Relaxed structures from a DFT study of self-trapped holes (a peroxide at charge +2) in amorphous In2O3

They can include metastable forms and reference structures, such as a clean host or a free molecule. Learned potentials proposed many of the starting structures, and made any amorphous part.

A periodic cell (72 In and 108 O atoms, charge +2), relaxed in r2SCAN:
180
Lattice="13.4489 0 0 0 13.4489 0 0 0 13.4489" pbc="T T T"
O 8.915 3.852 0.144
O 11.297 11.514 0.1
In 5.165 0.533 0.219
In 2.289 7.608 0.228
In 2.173 12.498 0.204
In 5.049 10.282 0.301
O 9.877 0.687 0.459
O 3.983 6.494 0.53
In 13.326 10.332 0.465
In 10.653 8.311 0.823
O 12.379 1.787 0.938
O 3.284 0.638 1.04
O 6.988 0.65 1.049
O 7.065 7.523 1.115
In 8.275 12.343 1.074
In 10.263 2.688 1.204
In 7.946 5.481 1.205
O 3.467 11.305 1.177
In 11.734 13.311 1.237
O 1.433 9.15 1.346
O 6.971 10.68 1.251
O 0.326 12.341 1.325
In 2.114 2.276 1.45
O 0.994 6.354 1.38
O 10.436 11.516 1.369
In 12.674 5.06 1.598
O 3.524 3.85 1.73
O 4.567 8.995 1.868
O 11.608 6.785 2.031
O 12.245 9.449 2.001
O 0.708 3.663 2.175
In 5.09 7.047 2.213
O 6.151 5.11 2.515
In 7.498 9.125 2.554
O 9.573 8.725 2.684
In 2.892 9.978 2.743
O 8.875 2.745 2.84
O 11.364 3.732 2.761
In 0.012 7.858 2.828
In 2.03 5.179 2.929
In 7.515 1.28 3.063
O 8.441 12.862 3.079
In 12.837 2.307 3.232
O 8.87 5.638 3.164
O 11.993 0.297 3.342
O 1.358 1.269 3.275
In 4.81 3.744 3.419
In 11.083 10.133 3.509
In 0.573 12.774 3.476
O 5.604 1.893 3.644
O 3.54 6.449 3.598
In 10.394 6.955 3.821
O 0.257 5.932 3.853
O 6.451 7.658 3.865
O 2.141 11.574 4.02
O 1.421 8.793 4.073
O 2.933 3.717 4.437
In 9.856 3.824 4.359
In 7.079 5.75 4.369
O 12.775 11.287 4.367
O 11.909 8.351 4.473
O 7.365 10.091 4.475
O 3.919 9.671 4.601
O 5.537 12.563 4.846
O 9.948 11.15 4.873
In 7.639 12.174 4.869
O 13.417 3.072 5.133
In 1.87 2.029 5.244
In 2.894 7.716 5.195
O 5.524 4.518 5.335
O 10.987 5.432 5.328
In 11.457 12.715 5.262
O 7.665 0.876 5.385
In 5.734 9.081 5.402
In 0.845 10.207 5.544
In 3.705 11.808 5.456
In 5.493 1.048 5.558
O 10.486 2.194 5.568
O 8.242 4.625 5.721
In 13.242 5.252 5.733
O 9.523 7.742 5.702
O 13.433 0.309 5.786
O 3.344 0.641 6.057
In 8.825 9.693 6.09
In 3.536 4.73 6.268
O 1.965 6.056 6.329
O 4.714 7.426 6.277
In 11.546 8.261 6.554
In 12.206 2.235 6.773
O 2.033 11.456 6.831
In 9.09 1.294 6.946
O 2.035 8.812 6.854
O 12.717 9.941 6.879
O 4.787 10.698 6.944
O 7.901 11.47 6.891
In 9.413 5.931 6.978
O 10.505 13.05 7.016
O 2.368 3.049 7.106
O 7.143 8.783 7.141
In 6.625 4.042 7.163
O 12.937 6.85 7.215
O 5.52 2.11 7.389
O 12.88 4.125 7.54
In 0.977 13.115 7.527
O 4.772 5.031 7.939
O 10.17 10.058 7.862
O 7.446 5.929 8.029
In 5.74 7.258 8.034
In 1.392 7.307 8.139
In 3.592 1.62 8.184
O 8.052 2.86 8.179
In 3.26 9.938 8.165
In 6.482 10.603 8.201
O 10.516 7.36 8.262
O 0.052 1.483 8.356
O 10.784 1.8 8.374
O 10.275 4.714 8.417
In 9.325 12.004 8.483
O 8.169 0.261 8.602
In 0.968 3.408 8.802
In 12.048 5.676 8.818
In 12.245 10.338 8.822
O 2.428 0.064 9.016
O 5.253 9.101 9.075
O 13.132 12.213 9.067
O 0.954 5.634 9.287
In 6.722 1.548 9.355
In 9.335 8.695 9.366
O 2.845 8.179 9.517
In 9.715 3.111 9.558
In 11.925 0.631 9.701
O 2.896 3.055 9.712
O 0.166 8.907 9.67
O 5.913 11.965 9.666
O 8.261 10.512 9.828
In 4.371 4.644 9.947
O 4.767 1.142 10.007
O 2.717 11.018 9.965
In 7.441 5.641 10.125
O 6.266 3.787 10.238
O 5.456 6.518 10.163
O 11.042 9.524 10.417
In 4.128 12.605 10.413
O 10.446 12.564 10.396
In 1.107 12.591 10.637
O 8.232 7.491 10.68
O 0.08 3.647 10.765
O 11.711 6.105 10.878
In 4.702 8.301 10.898
O 8.873 4.412 10.984
In 1.812 9.362 11.003
O 7.794 1.575 11.227
O 10.847 2.059 11.154
In 12.461 7.977 11.176
In 1.184 5.302 11.345
In 6.92 11.286 11.346
O 13.162 0.5 11.399
In 3.129 2.119 11.583
O 3.224 4.815 11.704
In 9.49 0.563 11.818
In 10.166 10.851 11.789
O 2.711 13.436 11.8
O 1.051 7.305 11.931
O 6.197 9.387 12.088
In 7.231 3.275 12.207
O 1 11.052 12.217
In 10.339 5.161 12.271
In 12.911 2.411 12.358
O 3.413 8.992 12.366
O 5.266 12.195 12.441
O 8.517 12.157 12.385
O 4.931 2.487 12.734
In 7.838 8.074 12.67
O 1.57 2.575 12.905
O 12.185 8.867 12.933
O 6.497 5.017 13.035
O 9.322 9.439 13.034
O 11.849 4.184 13.301
In 4.475 4.578 13.42
O 9.423 6.657 13.408

A periodic cell (72 In and 108 O atoms, charge +2), relaxed in HSE06:
180
Lattice="13.4489 0 0 0 13.4489 0 0 0 13.4489" pbc="T T T"
O 11.284 11.521 0.101
In 5.145 0.544 0.192
O 8.967 3.876 0.15
In 2.298 7.598 0.232
In 2.183 12.483 0.19
In 5.068 10.284 0.313
O 9.857 0.684 0.456
O 3.962 6.446 0.545
In 13.334 10.323 0.465
In 10.671 8.302 0.826
O 12.324 1.797 0.924
O 3.271 0.616 1.041
O 6.943 0.628 1.074
O 7.079 7.52 1.1
In 8.248 12.344 1.079
In 10.245 2.667 1.229
In 7.956 5.493 1.206
O 3.465 11.282 1.154
In 11.723 13.316 1.236
O 1.439 9.141 1.336
O 6.982 10.653 1.261
O 10.443 11.526 1.339
O 0.324 12.339 1.306
O 0.996 6.355 1.409
In 2.128 2.26 1.48
In 12.686 5.046 1.599
O 3.533 3.826 1.751
O 4.529 8.966 1.825
O 11.625 6.772 2.041
O 12.259 9.445 2.007
O 0.716 3.652 2.196
In 5.085 7.041 2.199
O 6.154 5.126 2.533
In 7.527 9.111 2.558
O 9.591 8.711 2.677
In 2.892 9.972 2.73
O 11.368 3.714 2.761
In 0.023 7.843 2.835
O 8.878 2.72 2.86
In 2.034 5.18 2.939
In 7.502 1.27 3.068
O 8.391 12.846 3.085
In 12.841 2.299 3.245
O 8.874 5.642 3.159
O 12.017 0.287 3.334
O 1.352 1.256 3.306
In 4.822 3.765 3.434
In 0.577 12.752 3.438
In 11.109 10.104 3.522
O 3.532 6.463 3.585
O 5.621 1.926 3.672
In 10.404 6.949 3.818
O 6.457 7.664 3.843
O 0.28 5.927 3.884
O 2.151 11.578 3.993
O 1.421 8.8 4.074
In 9.856 3.825 4.363
In 7.084 5.765 4.359
O 12.795 11.288 4.374
O 2.954 3.738 4.454
O 11.92 8.333 4.473
O 7.369 10.089 4.471
O 3.932 9.673 4.582
O 9.981 11.113 4.872
In 7.597 12.17 4.877
O 5.508 12.572 4.872
O 13.43 3.052 5.142
In 1.897 2.065 5.244
In 2.899 7.723 5.186
O 5.529 4.555 5.341
O 10.983 5.437 5.317
In 11.464 12.682 5.282
O 7.652 0.858 5.39
In 5.736 9.073 5.382
In 0.836 10.199 5.549
In 3.686 11.798 5.451
In 5.486 1.055 5.561
O 10.473 2.238 5.602
O 8.243 4.659 5.714
In 13.227 5.235 5.737
O 9.541 7.759 5.701
O 13.315 0.311 5.874
O 3.331 0.67 6.056
In 8.826 9.701 6.095
In 3.551 4.739 6.288
O 1.996 6.069 6.338
O 4.713 7.436 6.266
In 11.554 8.251 6.549
In 12.212 2.208 6.78
O 2.031 8.82 6.845
O 2 11.478 6.803
In 9.082 1.288 6.937
O 12.714 9.919 6.894
O 7.878 11.455 6.89
In 9.418 5.946 6.97
O 4.752 10.702 6.954
O 10.434 13.038 6.982
O 2.377 3.066 7.119
In 6.634 4.052 7.149
O 7.122 8.786 7.105
O 12.941 6.841 7.21
O 5.514 2.149 7.354
O 12.881 4.116 7.539
In 0.952 13.122 7.545
O 10.163 10.082 7.881
O 4.784 5.033 7.956
O 7.448 5.939 8.018
In 5.734 7.249 8.016
In 1.41 7.292 8.111
In 3.598 1.62 8.175
O 8.055 2.87 8.177
O 10.51 7.38 8.25
In 3.243 9.936 8.163
In 6.459 10.582 8.185
O 0.051 1.497 8.39
O 10.783 1.783 8.374
O 10.281 4.739 8.413
In 9.297 12.011 8.482
O 8.152 0.266 8.593
In 0.973 3.405 8.804
In 12.054 5.688 8.806
In 12.244 10.338 8.829
O 2.417 0.07 9.007
O 5.253 9.066 9.055
O 13.119 12.213 9.083
O 0.947 5.64 9.272
In 6.74 1.568 9.351
In 9.36 8.716 9.384
In 9.735 3.127 9.532
O 2.826 8.191 9.491
In 11.918 0.645 9.721
O 2.913 3.04 9.72
O 0.157 8.937 9.708
O 5.874 11.886 9.678
O 8.259 10.516 9.831
O 4.804 1.107 9.918
In 4.402 4.623 9.962
O 2.71 11.024 9.951
In 7.465 5.667 10.099
O 5.469 6.514 10.168
O 6.303 3.813 10.255
O 11.045 9.547 10.434
In 4.12 12.617 10.388
O 10.425 12.586 10.411
In 1.099 12.599 10.639
O 8.24 7.507 10.68
O 0.144 3.644 10.784
O 11.705 6.135 10.852
In 4.717 8.298 10.882
O 8.902 4.441 10.973
In 1.824 9.37 10.993
O 10.829 2.068 11.142
O 7.789 1.589 11.243
In 12.471 7.987 11.189
In 1.207 5.325 11.317
In 6.909 11.281 11.344
O 13.168 0.524 11.392
In 3.046 2.128 11.597
O 3.23 4.809 11.694
In 9.479 0.569 11.821
In 10.152 10.872 11.794
O 2.711 13.438 11.783
O 1.054 7.292 11.943
O 6.198 9.386 12.094
In 7.315 3.318 12.184
O 1.013 11.06 12.221
In 10.37 5.177 12.274
O 3.409 8.949 12.33
In 12.911 2.429 12.366
O 5.267 12.202 12.442
O 8.495 12.156 12.39
O 4.834 2.461 12.71
In 7.859 8.096 12.67
O 1.539 2.542 12.956
O 12.203 8.852 12.95
O 9.351 9.433 13.028
O 6.49 4.936 13.107
O 11.912 4.235 13.269
In 4.458 4.537 13.423
O 9.437 6.661 13.401

A periodic cell (72 In and 108 O atoms, charge +1, net moment 1 μB), relaxed in r2SCAN:
180
Lattice="13.4489 0 0 0 13.4489 0 0 0 13.4489" pbc="T T T"
In 5.151 0.516 0.201
O 8.954 3.842 0.151
In 2.189 12.485 0.219
In 2.318 7.646 0.255
In 5.049 10.267 0.29
In 13.272 10.393 0.392
O 9.783 0.637 0.462
O 3.983 6.462 0.504
In 10.668 8.302 0.835
O 12.28 1.711 0.921
O 3.291 0.636 1.054
O 6.951 0.633 1.077
O 7.067 7.524 1.109
In 8.257 12.336 1.092
In 10.235 2.61 1.223
In 7.958 5.475 1.206
O 3.523 11.334 1.2
In 11.656 13.167 1.187
O 1.391 9.193 1.316
O 6.949 10.659 1.27
O 1.002 6.375 1.384
O 0.395 12.343 1.361
In 2.118 2.263 1.472
In 12.673 5.063 1.607
O 3.516 3.847 1.737
O 4.431 8.924 1.774
O 10.241 11.637 1.904
O 11.615 6.787 2.043
O 12.203 9.5 1.971
O 0.692 3.652 2.169
In 5.088 7.034 2.189
O 6.155 5.107 2.52
In 7.519 9.118 2.565
O 11.344 3.718 2.742
O 9.565 8.689 2.698
In 2.859 9.996 2.721
O 8.844 2.742 2.848
In 13.441 7.904 2.795
In 2.011 5.182 2.926
In 7.468 1.292 3.077
O 8.381 12.878 3.115
In 12.812 2.275 3.198
O 8.871 5.64 3.169
O 11.982 0.286 3.335
O 1.352 1.269 3.28
In 4.788 3.769 3.432
In 11.023 10.19 3.484
In 0.557 12.769 3.464
O 3.55 6.422 3.592
O 5.568 1.911 3.663
O 0.243 5.949 3.842
In 10.4 6.966 3.832
O 6.433 7.663 3.846
O 2.131 11.573 4.031
O 1.415 8.795 4.055
In 9.85 3.832 4.348
O 2.911 3.717 4.446
In 7.074 5.761 4.368
O 12.763 11.289 4.382
O 11.895 8.386 4.463
O 7.363 10.091 4.478
O 3.926 9.667 4.562
O 9.929 11.154 4.937
In 7.632 12.175 4.907
O 5.529 12.569 4.86
O 13.388 3.075 5.109
In 2.892 7.714 5.17
In 11.447 12.728 5.249
In 1.837 2.023 5.25
O 5.515 4.533 5.343
O 10.982 5.432 5.325
O 7.643 0.893 5.401
In 5.728 9.082 5.4
In 0.836 10.211 5.534
In 3.701 11.798 5.45
In 5.471 1.055 5.57
O 10.47 2.209 5.566
O 8.234 4.638 5.723
In 13.234 5.252 5.718
O 9.519 7.738 5.711
O 0.005 0.322 5.783
O 3.333 0.644 6.069
In 8.821 9.688 6.104
In 3.522 4.725 6.275
O 1.958 6.058 6.317
O 4.705 7.421 6.265
In 11.547 8.282 6.547
In 12.201 2.24 6.761
O 2.039 8.808 6.832
O 2.037 11.45 6.831
In 9.087 1.307 6.948
O 12.741 9.934 6.899
O 4.794 10.677 6.929
O 7.893 11.464 6.904
In 9.41 5.941 6.983
O 10.511 13.074 7.013
O 2.353 3.051 7.108
O 7.129 8.766 7.119
In 6.623 4.047 7.164
O 12.932 6.855 7.199
O 5.508 2.133 7.389
O 12.877 4.13 7.532
In 0.979 13.111 7.529
O 4.763 5.039 7.946
O 10.188 10.062 7.866
O 7.443 5.929 8.037
In 5.728 7.244 8.025
In 1.388 7.309 8.126
In 3.582 1.615 8.186
O 8.051 2.871 8.186
In 3.261 9.928 8.152
In 6.485 10.585 8.21
O 0.047 1.488 8.332
O 10.52 7.372 8.265
O 10.784 1.82 8.373
O 10.267 4.726 8.424
In 9.327 12.01 8.48
O 8.152 0.264 8.58
In 0.956 3.405 8.809
In 12.047 5.686 8.807
In 12.246 10.342 8.834
O 2.422 0.061 9.022
O 5.256 9.079 9.066
O 13.143 12.209 9.07
O 0.942 5.642 9.287
In 6.721 1.549 9.354
In 9.358 8.714 9.392
O 2.852 8.165 9.498
In 9.719 3.116 9.567
In 11.925 0.631 9.688
O 2.893 3.046 9.706
O 0.176 8.906 9.668
O 5.917 11.957 9.668
O 8.212 10.491 9.754
O 2.75 11.006 9.942
O 4.772 1.136 9.987
In 4.377 4.628 9.954
In 7.453 5.651 10.134
O 6.279 3.788 10.246
O 5.463 6.505 10.175
O 10.428 12.583 10.34
O 11.051 9.536 10.437
In 4.139 12.601 10.417
In 1.118 12.586 10.649
O 8.25 7.497 10.696
O 0.099 3.642 10.777
O 11.713 6.102 10.867
In 4.729 8.295 10.898
O 8.881 4.417 10.997
In 1.839 9.356 10.992
O 7.794 1.559 11.229
O 10.838 2.054 11.165
In 12.483 7.967 11.17
O 13.227 0.574 11.321
In 6.96 11.278 11.333
In 1.18 5.31 11.351
In 3.092 2.123 11.589
O 3.218 4.771 11.702
In 9.495 0.533 11.81
O 2.737 13.438 11.81
O 1.091 7.312 11.931
In 10.328 10.893 11.888
O 6.227 9.384 12.084
In 7.258 3.265 12.207
O 1.102 11.045 12.199
In 10.365 5.15 12.285
In 12.903 2.402 12.377
O 3.446 8.997 12.354
O 8.553 12.113 12.392
O 5.293 12.183 12.432
O 4.914 2.472 12.722
In 7.88 8.106 12.685
O 1.554 2.559 12.936
O 12.21 8.791 12.949
O 6.506 4.978 13.063
O 9.361 9.475 13.078
O 11.713 11.712 13.144
O 11.921 4.216 13.277
In 4.473 4.545 13.419
O 9.43 6.651 13.41

A periodic cell (72 In and 108 O atoms), relaxed in r2SCAN:
180
Lattice="13.4489 0 0 0 13.4489 0 0 0 13.4489" pbc="T T T"
In 5.184 0.509 0.213
O 8.95 3.832 0.167
In 2.22 12.461 0.242
In 2.285 7.629 0.25
In 5.094 10.281 0.315
O 9.789 0.636 0.449
In 13.279 10.405 0.384
O 3.959 6.466 0.544
In 10.667 8.307 0.837
O 12.28 1.663 0.929
O 3.31 0.641 1.042
O 6.998 0.654 1.04
O 7.062 7.511 1.115
In 11.641 13.081 1.144
In 10.221 2.575 1.236
In 7.955 5.468 1.221
O 3.567 11.338 1.234
In 8.392 12.309 1.184
O 1.427 9.203 1.312
O 6.997 10.672 1.264
O 0.976 6.377 1.399
O 0.428 12.322 1.378
In 2.118 2.253 1.48
In 12.651 5.057 1.626
O 3.496 3.852 1.75
O 4.536 8.966 1.846
O 10.319 11.581 1.788
O 11.589 6.779 2.048
O 12.236 9.47 1.964
O 0.679 3.646 2.17
In 5.086 7.032 2.207
O 6.144 5.104 2.543
In 7.487 9.125 2.572
O 11.328 3.698 2.743
O 9.539 8.692 2.682
In 2.877 9.988 2.73
In 13.415 7.905 2.827
O 8.816 2.747 2.854
In 1.989 5.181 2.935
In 7.406 1.317 3.061
In 12.801 2.252 3.184
O 8.861 5.642 3.183
O 8.263 12.926 3.175
O 1.356 1.265 3.283
O 11.98 0.281 3.354
In 10.96 10.286 3.36
In 4.757 3.789 3.454
In 0.545 12.766 3.472
O 3.538 6.413 3.604
O 5.513 1.92 3.674
In 10.375 6.996 3.835
O 0.221 5.942 3.852
O 6.431 7.657 3.869
O 2.122 11.564 4.038
O 1.412 8.785 4.062
In 9.834 3.837 4.347
In 7.065 5.757 4.386
O 12.749 11.285 4.378
O 2.881 3.717 4.469
O 11.862 8.415 4.452
O 7.335 10.104 4.488
O 3.909 9.659 4.589
O 9.916 11.147 4.932
In 7.581 12.203 4.941
O 5.484 12.588 4.892
O 13.361 3.074 5.106
In 2.882 7.708 5.185
In 11.42 12.714 5.235
In 1.801 2.012 5.271
O 10.961 5.439 5.329
O 5.493 4.533 5.366
In 5.719 9.083 5.416
O 7.588 0.936 5.461
In 0.818 10.213 5.526
In 3.676 11.795 5.472
In 5.436 1.078 5.594
O 10.444 2.226 5.578
O 8.217 4.634 5.737
In 13.203 5.247 5.727
O 9.488 7.74 5.715
O 0.03 0.328 5.787
O 3.306 0.657 6.1
In 8.812 9.705 6.094
In 3.496 4.717 6.302
O 1.939 6.058 6.328
O 4.693 7.424 6.284
In 11.53 8.302 6.531
In 12.181 2.232 6.758
O 2.023 8.806 6.838
O 2.022 11.443 6.84
O 12.742 9.934 6.912
O 4.787 10.677 6.946
O 7.878 11.474 6.916
In 9.063 1.319 6.958
In 9.397 5.948 6.987
O 10.504 13.089 7.005
O 2.323 3.056 7.135
O 7.122 8.771 7.129
In 6.605 4.046 7.181
O 12.908 6.86 7.194
O 5.473 2.148 7.426
O 12.847 4.128 7.541
In 0.973 13.107 7.547
O 10.179 10.071 7.861
O 4.742 5.044 7.966
O 7.427 5.929 8.043
In 5.72 7.247 8.04
In 1.361 7.313 8.131
In 3.552 1.62 8.215
O 8.029 2.878 8.212
In 3.254 9.912 8.156
In 6.479 10.587 8.23
O 0.03 1.488 8.325
O 10.508 7.385 8.262
O 10.77 1.828 8.376
O 10.234 4.741 8.45
In 9.323 12.019 8.483
O 8.141 0.271 8.598
In 0.922 3.4 8.829
In 12.023 5.696 8.812
In 12.234 10.346 8.841
O 2.411 0.053 9.044
O 5.245 9.079 9.081
O 13.143 12.203 9.088
O 0.904 5.646 9.291
In 6.7 1.547 9.37
In 9.349 8.727 9.399
O 2.845 8.143 9.498
In 9.706 3.112 9.581
In 11.915 0.635 9.695
O 2.869 3.056 9.741
O 0.172 8.906 9.672
O 8.19 10.489 9.739
O 5.923 11.964 9.693
O 2.756 10.987 9.94
O 4.748 1.131 10.017
In 4.364 4.635 9.975
In 7.452 5.641 10.137
O 5.468 6.506 10.187
O 6.262 3.789 10.267
O 10.423 12.595 10.313
O 11.04 9.546 10.435
In 4.132 12.58 10.431
O 8.242 7.492 10.694
In 1.095 12.564 10.687
O 0.068 3.654 10.792
O 11.688 6.109 10.876
In 4.742 8.294 10.917
O 8.866 4.407 11.017
In 1.848 9.336 10.995
O 7.776 1.554 11.239
O 10.823 2.047 11.172
In 12.46 7.974 11.166
O 13.282 0.645 11.267
In 1.163 5.31 11.354
In 6.991 11.287 11.356
In 3.094 2.083 11.6
O 3.209 4.842 11.712
In 9.478 0.516 11.805
O 2.732 13.413 11.825
O 1.061 7.31 11.936
In 10.403 10.899 11.956
O 6.237 9.386 12.095
In 7.242 3.253 12.233
O 1.174 11.019 12.216
In 10.357 5.134 12.301
In 12.903 2.396 12.401
O 3.449 8.966 12.369
O 8.593 12.093 12.409
O 5.297 12.176 12.439
O 4.904 2.48 12.732
In 7.882 8.093 12.689
O 1.566 2.575 12.942
O 12.191 8.827 12.934
O 11.935 11.826 12.906
O 9.38 9.443 13.039
O 6.491 4.966 13.092
O 11.92 4.206 13.288
In 4.45 4.551 13.428
O 9.424 6.638 13.419

A periodic cell (72 In and 108 O atoms, charge +1, net moment 1 μB), relaxed in HSE06:
180
Lattice="13.4489 0 0 0 13.4489 0 0 0 13.4489" pbc="T T T"
In 5.128 0.539 0.166
O 9.006 3.861 0.158
In 2.315 7.626 0.247
In 2.203 12.469 0.203
In 5.07 10.27 0.299
In 13.282 10.38 0.389
O 9.763 0.618 0.457
O 3.963 6.426 0.526
In 10.691 8.286 0.837
O 12.226 1.718 0.898
O 3.281 0.614 1.056
O 6.905 0.637 1.088
O 7.086 7.521 1.095
In 8.212 12.358 1.095
In 7.969 5.487 1.208
O 3.517 11.303 1.175
In 11.661 13.167 1.164
In 10.208 2.578 1.251
O 1.405 9.176 1.307
O 6.965 10.644 1.27
O 0.409 12.337 1.34
O 1.002 6.369 1.41
In 2.132 2.244 1.505
In 12.683 5.043 1.61
O 3.521 3.827 1.758
O 4.443 8.918 1.76
O 10.232 11.642 1.926
O 12.22 9.487 1.975
O 11.63 6.769 2.054
O 0.697 3.637 2.197
In 5.085 7.032 2.181
O 6.156 5.126 2.54
In 7.539 9.113 2.566
O 11.347 3.691 2.742
O 9.58 8.677 2.689
In 2.867 9.982 2.709
In 0.005 7.884 2.802
O 8.841 2.717 2.869
In 2.014 5.182 2.936
In 7.444 1.287 3.086
O 8.316 12.869 3.118
In 12.814 2.261 3.217
O 8.875 5.639 3.164
O 12.009 0.269 3.315
O 1.35 1.255 3.316
In 4.798 3.794 3.447
In 0.566 12.746 3.426
In 11.054 10.155 3.495
O 3.54 6.439 3.58
O 5.576 1.946 3.692
In 10.406 6.96 3.827
O 6.444 7.67 3.83
O 0.265 5.94 3.873
O 2.142 11.57 4.006
O 1.417 8.797 4.056
In 9.849 3.833 4.35
In 7.08 5.776 4.36
O 12.786 11.286 4.382
O 2.931 3.743 4.464
O 11.906 8.365 4.462
O 7.362 10.094 4.473
O 3.935 9.665 4.55
O 9.968 11.112 4.931
In 7.581 12.177 4.911
O 5.492 12.584 4.887
O 13.402 3.053 5.12
In 2.897 7.719 5.165
In 1.867 2.066 5.251
O 10.976 5.437 5.313
In 11.46 12.692 5.267
O 7.621 0.881 5.412
O 5.52 4.572 5.351
In 5.731 9.076 5.384
In 3.683 11.781 5.447
In 0.833 10.204 5.536
In 5.457 1.068 5.577
O 10.458 2.252 5.597
O 8.235 4.671 5.718
In 13.217 5.236 5.722
O 9.537 7.757 5.709
O 13.326 0.317 5.868
O 3.314 0.679 6.073
In 8.822 9.701 6.104
In 3.539 4.738 6.299
O 1.989 6.072 6.328
O 4.706 7.431 6.257
In 11.554 8.275 6.54
In 12.206 2.212 6.767
O 2.037 8.818 6.823
O 2.01 11.474 6.804
In 9.076 1.301 6.936
O 12.74 9.915 6.909
O 4.769 10.674 6.936
O 7.872 11.455 6.896
In 9.414 5.959 6.974
O 10.438 13.064 6.973
O 2.363 3.075 7.124
O 7.117 8.77 7.088
In 6.632 4.059 7.152
O 12.934 6.849 7.191
O 5.498 2.179 7.355
O 12.874 4.123 7.53
In 0.957 13.12 7.544
O 10.185 10.09 7.883
O 4.777 5.045 7.968
O 7.446 5.941 8.029
In 5.724 7.235 8.01
In 1.403 7.298 8.1
In 3.251 9.926 8.15
In 3.586 1.619 8.18
O 8.054 2.881 8.185
In 6.471 10.563 8.198
O 10.514 7.394 8.253
O 0.048 1.503 8.363
O 10.784 1.802 8.371
O 10.272 4.752 8.417
In 9.303 12.019 8.476
O 8.14 0.271 8.576
In 0.96 3.405 8.807
In 12.052 5.7 8.792
In 12.245 10.344 8.837
O 2.408 0.07 9.016
O 5.257 9.043 9.049
O 13.13 12.211 9.084
In 6.742 1.57 9.35
O 0.928 5.649 9.269
In 9.377 8.739 9.403
In 9.739 3.133 9.537
O 2.833 8.178 9.471
In 11.918 0.644 9.707
O 2.911 3.035 9.719
O 0.167 8.936 9.701
O 8.2 10.493 9.742
O 5.875 11.877 9.682
O 4.812 1.096 9.892
O 2.745 11.012 9.926
In 4.41 4.61 9.975
In 7.478 5.678 10.111
O 5.48 6.503 10.186
O 6.317 3.816 10.267
In 4.129 12.614 10.392
O 10.408 12.603 10.352
O 11.051 9.56 10.452
O 8.264 7.514 10.698
In 1.107 12.594 10.652
O 0.17 3.633 10.793
O 11.713 6.128 10.841
In 4.748 8.295 10.886
O 8.913 4.447 10.985
In 1.852 9.364 10.98
O 7.784 1.572 11.248
O 10.817 2.063 11.15
In 12.488 7.978 11.175
O 13.226 0.592 11.32
In 1.197 5.333 11.32
In 6.951 11.275 11.329
In 2.992 2.138 11.606
O 3.219 4.783 11.693
In 9.479 0.536 11.806
O 2.734 13.442 11.792
O 1.093 7.301 11.933
In 10.329 10.914 11.902
O 6.232 9.385 12.091
In 7.349 3.312 12.186
O 1.113 11.05 12.195
In 10.398 5.166 12.287
O 3.445 8.956 12.323
In 12.898 2.419 12.383
O 8.536 12.108 12.395
O 5.294 12.196 12.434
O 4.797 2.454 12.696
In 7.905 8.128 12.686
O 1.515 2.525 12.993
O 12.234 8.765 12.964
O 6.5 4.894 13.139
O 9.398 9.466 13.078
O 11.987 4.27 13.241
O 11.72 11.692 13.162
In 4.453 4.514 13.422
O 9.445 6.651 13.403
